Relaxed structures from a DFT study of the aqueous cleavage of the Si-O bond of Si(NHSiH3)(OSiH3)(OH)-OSiH3 (a cluster model of silicon oxynitride) by water (helped by H3PO4); 3 further explicit waters

They can include metastable forms and fragments. Learned potentials proposed many of the starting structures.

The reactants' complex (22 H, 1 N, 11 O, 1 P and 4 Si atoms, singlet), relaxed in B3LYP-D4 in a continuum of water:
39
pbc="F F F"
O -1.28 -1.174 -0.749
Si -1.198 0.394 -1.059
N 0.508 0.973 -0.9
Si 1.115 2.251 -2.052
O -2.032 1.344 -0.068
Si -3.044 1.672 1.194
O -1.581 0.69 -2.592
Si -2.164 0.306 -4.089
O 2.98 -0.058 1.583
O -0.709 -2.447 3.861
P -0.081 -1.553 2.684
O -0.448 -2.284 1.411
O 1.476 -1.685 2.967
O -0.537 -0.127 2.791
O 0.916 1.795 1.713
O 2.412 -1.065 -0.926
O 1.454 -3.443 -0.119
H -0.978 -1.576 0.131
H 1.172 0.154 -0.961
H 0.122 3.341 -2.044
H 2.418 2.683 -1.512
H 1.246 1.611 -3.373
H -2.308 2.456 2.209
H -4.172 2.475 0.666
H -3.556 0.412 1.774
H -2.1 -1.16 -4.284
H -1.321 0.995 -5.091
H -3.565 0.773 -4.191
H 2.427 0.752 1.62
H 2.888 -0.38 0.655
H -0.611 -2.059 4.747
H 0.661 2.681 2.008
H 2.068 -1.058 2.428
H 0.644 1.337 0.086
H 0.328 1.143 2.19
H 3.033 -1.148 -1.665
H 2.087 -1.984 -0.72
H 0.744 -3.09 0.476
H 0.986 -3.95 -0.799

The products' complex (22 H, 1 N, 11 O, 1 P and 4 Si atoms, singlet), relaxed in B3LYP-D4 in a continuum of water:
39
pbc="F F F"
O 0.616 1.749 1.766
Si -0.221 1.69 0.397
N -1.544 0.468 0.619
Si -3.035 0.933 1.554
O -1.004 3.083 0.183
Si -1.677 4.215 -0.818
O 2.159 -0.829 -1.131
Si 3.727 -0.726 -1.674
O 2.518 0.049 2.317
O 1.694 -2.169 1.027
P 0.31 -2.706 1.344
O -0.637 -1.699 1.939
O 0.431 -3.98 2.315
O -0.297 -3.441 0.084
O -2.244 -0.253 -2.043
O 0.583 1.301 -0.944
O -0.149 -2.09 -2.123
H 1.359 1.096 1.969
H -1.137 -0.402 1.091
H -2.574 1.571 2.801
H -3.771 -0.32 1.807
H -3.803 1.862 0.704
H -2.412 3.531 -1.908
H -2.606 5.031 -0.007
H -0.606 5.065 -1.385
H 4.242 -2.07 -2.034
H 4.599 -0.135 -0.628
H 3.699 0.148 -2.868
H 2.249 -0.8 1.878
H 0.673 -1.578 -1.97
H -1.844 0.146 -0.333
H 3.353 0.301 1.894
H 0.608 -3.745 3.242
H -2.171 0.514 -2.634
H -3.124 -0.624 -2.215
H 1.186 0.51 -0.999
H 1.981 -1.363 -0.287
H -0.873 -1.424 -2.146
H -0.26 -2.909 -0.785

An intermediate (22 H, 1 N, 11 O, 1 P and 4 Si atoms, singlet), relaxed in B3LYP-D4 in a continuum of water:
39
pbc="F F F"
O -1.014 -0.55 1.572
Si 0.549 -0.339 1.046
N 1.048 -1.758 2.34
Si 2.65 -2.54 2.048
O 1.583 0.666 1.844
Si 2.17 2.191 1.617
O 1.173 -1.328 -0.122
Si 1.463 -1.28 -1.744
O -2.968 -1.001 -1.968
O -0.719 3.16 -0.917
P -1.134 1.673 -0.651
O 0.128 0.923 -0.16
O -1.52 1.107 -2.063
O -2.253 1.595 0.342
O -4.636 0.417 -0.29
O 1.482 3.494 -2.261
O -2.033 -2.69 0.002
H -1.251 -3.215 -0.226
H 0.313 -2.475 2.321
H 2.445 -3.643 1.092
H 3.116 -3.071 3.349
H 3.594 -1.525 1.549
H 1.092 3.2 1.731
H 2.83 2.315 0.295
H 3.172 2.423 2.684
H 2.215 -0.06 -2.12
H 0.197 -1.343 -2.508
H 2.282 -2.474 -2.059
H -3.709 -0.59 -1.461
H -2.052 0.222 -2.047
H 0.134 3.289 -1.452
H -3.827 0.929 -0.042
H -1.646 0.146 1.279
H 0.997 -1.358 3.284
H -5.232 1.063 -0.696
H 2.208 3.056 -1.786
H 1.443 3.043 -3.121
H -2.585 -1.657 -1.335
H -1.704 -2.014 0.633

An intermediate (22 H, 1 N, 11 O, 1 P and 4 Si atoms, singlet), relaxed in B3LYP-D4 in a continuum of water:
39
pbc="F F F"
O -1.149 0.302 1.047
Si -0.273 0.729 -0.285
N -0.128 2.531 0.487
Si 0.473 3.817 -0.636
O 1.355 0.605 -0.225
Si 2.796 -0.034 -0.671
O -0.935 1.391 -1.629
Si -2.115 1.462 -2.769
O -0.495 -0.963 -1.018
O 1.51 -1.182 4.97
P 0.742 -1.224 3.691
O -0.618 -2.038 3.971
O 0.251 0.278 3.379
O 1.42 -1.792 2.467
O 0.218 -1.121 -3.529
O 0.229 -2.948 0.459
O -2.062 -2.18 1.665
H -1.554 -0.597 1.13
H 0.467 2.473 1.323
H 1.493 3.226 -1.519
H -0.692 4.323 -1.383
H 1.063 4.886 0.2
H 3.75 0.146 0.447
H 2.66 -1.476 -0.985
H 3.296 0.68 -1.871
H -1.488 1.803 -4.066
H -3.085 2.519 -2.394
H -2.819 0.163 -2.871
H -1.461 -2.753 1.141
H -0.17 -1.769 -0.488
H -1.054 2.799 0.845
H 0.908 -0.472 -3.746
H -0.275 0.347 2.541
H 0.601 -1.979 -3.771
H -0.202 -1.069 -1.976
H 0.77 -3.66 0.088
H 0.736 -2.553 1.238
H -1.206 -2.129 3.176
H -2.957 -2.54 1.567

An intermediate (22 H, 1 N, 11 O, 1 P and 4 Si atoms, singlet), relaxed in B3LYP-D4 in a continuum of water:
39
pbc="F F F"
O -0.435 1.489 1.251
Si 0.669 0.984 -0.023
N 1.904 0.397 -1.506
Si 2.407 1.701 -2.639
O 1.694 2.279 0.144
Si 1.68 3.833 0.686
O -0.514 1.042 -1.171
Si -1.956 1.765 -1.477
O 0.914 -2.884 -0.507
O -3.145 -1.781 3.539
P -2.344 -1.371 2.363
O -2.851 -2.146 1.092
O -2.443 0.17 2.106
O -0.789 -1.633 2.483
O 0.13 -3.953 1.873
O 1.064 -0.471 0.692
O -1.625 -2.14 -1.186
H -1.633 0.663 1.707
H 1.445 -0.371 -2.009
H 1.313 2.681 -2.766
H 3.636 2.314 -2.101
H 2.68 1.074 -3.953
H 1.47 3.874 2.154
H 2.996 4.428 0.359
H 0.605 4.604 0.016
H -2.234 1.605 -2.924
H -1.897 3.21 -1.148
H -3.048 1.13 -0.702
H -0.703 -2.477 -1.065
H 0.455 -3.741 0.963
H 2.736 -0.027 -1.078
H -0.563 -4.622 1.753
H -0.016 1.7 2.099
H -0.474 -2.591 2.292
H 1.646 -3.135 -1.089
H 1.136 -1.994 -0.134
H 0.485 -0.727 1.44
H -2.327 -2.088 0.22
H -2.067 -2.793 -1.749

An intermediate (22 H, 1 N, 11 O, 1 P and 4 Si atoms, singlet), relaxed in B3LYP-D4 in a continuum of water:
39
pbc="F F F"
O 0.078 0.915 -1.43
Si -0.622 -0.507 -0.965
N -0.903 -0.621 0.844
Si -2.613 -0.542 1.444
O -2.209 -0.005 -1.245
Si -3.136 0.968 -2.179
O 1.179 -1.204 -0.553
Si 1.908 -2.567 -1.24
O -0.678 -1.896 -1.857
O 1.669 3.486 0.861
P 0.274 2.955 1.448
O -0.226 3.96 2.426
O -0.726 2.945 0.192
O 0.459 1.525 1.927
O 2.648 1.714 -0.956
O 0.255 -2.952 2.015
O 2.512 0.037 1.22
H 3.039 1.074 -0.329
H -0.38 0.189 1.288
H -3.132 0.822 1.252
H -3.408 -1.584 0.773
H -2.499 -0.842 2.89
H -2.928 0.664 -3.619
H -4.554 0.718 -1.829
H -2.821 2.398 -1.943
H 3.262 -2.584 -0.636
H 2.011 -2.406 -2.702
H 1.186 -3.8 -0.871
H -0.443 -1.471 1.245
H -1.509 -2.059 -2.328
H 2.073 2.89 0.174
H 1.052 1.054 -1.367
H -0.489 2.262 -0.486
H 2.858 -0.509 1.942
H 3.34 1.935 -1.598
H -0.117 -3.12 2.894
H 0.048 -3.752 1.507
H 1.81 0.637 1.609
H 1.731 -0.729 0.18
